Relaxed point defects in CsBa7Se3Bi3 (R3)

Each is one defect in a periodic cell, named by the atoms that it adds and removes. Nearby atoms may have rearranged, and its site needn't be the most stable one. Unless it was free, the lattice is the bulk crystal's, which may come from another functional.

One Se vacancy (Ba35Bi15Cs5Se14), relaxed in r2SCAN+rVV10:
69
Lattice="7.2604 -12.5755 0 -14.5209 0 0 14.5209 -8.3836 -15.1848" pbc="T T T"
Bi 8.184 -15.298 -14.269
Bi 4.434 -12.023 -14.266
Bi 9.177 -10.413 -14.262
Ba 17.204 -19.358 -14.108
Ba 10.928 -17.78 -14.105
Ba 15.43 -13.145 -14.092
Cs -0.026 -8.383 -13.999
Se 13.578 -19.515 -12.987
Se 17.397 -16.211 -12.955
Se 12.605 -14.549 -12.972
Ba 3.568 -9.23 -12.472
Ba 6.215 -17.418 -12.445
Ba 12.004 -11.051 -12.431
Ba 7.254 -12.567 -12.332
Bi 9.194 -18.758 -11.254
Bi 0.925 -11.113 -11.224
Bi -2.835 -7.793 -11.247
Ba 9.966 -15.167 -11.067
Ba 3.649 -13.597 -11.064
Ba 8.174 -8.912 -11.086
Cs 14.51 -16.747 -10.967
Se 5.384 -10.357 -9.973
Se 6.293 -15.335 -9.916
Se 10.167 -12.021 -9.903
Ba 3.568 -17.598 -9.413
Ba 0.031 -8.313 -9.374
Ba 4.742 -6.856 -9.406
Ba 13.465 -13.207 -9.346
Bi 11.691 -16.196 -8.196
Bi 1.897 -14.574 -8.177
Bi 8.185 -6.914 -8.195
Ba 2.776 -10.978 -8.051
Ba -3.628 -9.365 -8.063
Ba 0.917 -4.743 -8.02
Cs 7.274 -12.565 -7.935
Se 2.904 -7.83 -6.883
Se -1.915 -6.158 -6.895
Ba 4.744 -15.248 -6.372
Ba 10.779 -13.479 -6.328
Ba 6.233 -9.044 -6.346
Ba -7.273 -4.184 -6.269
Bi 4.455 -12.014 -5.153
Bi 9.198 -10.407 -5.154
Bi 8.161 -15.322 -5.14
Cs -0.048 -8.496 -4.969
Ba -4.565 -6.797 -4.987
Ba 3.658 -5.227 -4.977
Ba 0.974 -13.214 -4.909
Se -1.927 -14.583 -3.817
Se 6.303 -6.955 -3.844
Se -4.392 -3.631 -3.85
Ba 3.559 -9.242 -3.348
Ba -1.051 -4.895 -3.334
Ba 7.272 -12.574 -3.222
Ba -2.564 -11.108 -3.235
Bi 0.921 -11.128 -2.121
Bi -2.83 -7.828 -2.125
Bi 1.893 -6.246 -2.132
Ba 3.688 -13.6 -1.933
Ba -6.357 -8.935 -1.946
Ba 2.674 -2.633 -1.933
Cs -7.255 -4.204 -1.843
Se -4.402 -12.059 -0.757
Se 5.34 -10.357 -0.821
Se -0.958 -2.782 -0.81
Ba -9.792 -6.865 -0.301
Ba -3.684 -5.042 -0.3
Ba -8.294 -0.695 -0.289
Ba -0.007 -8.394 -0.199
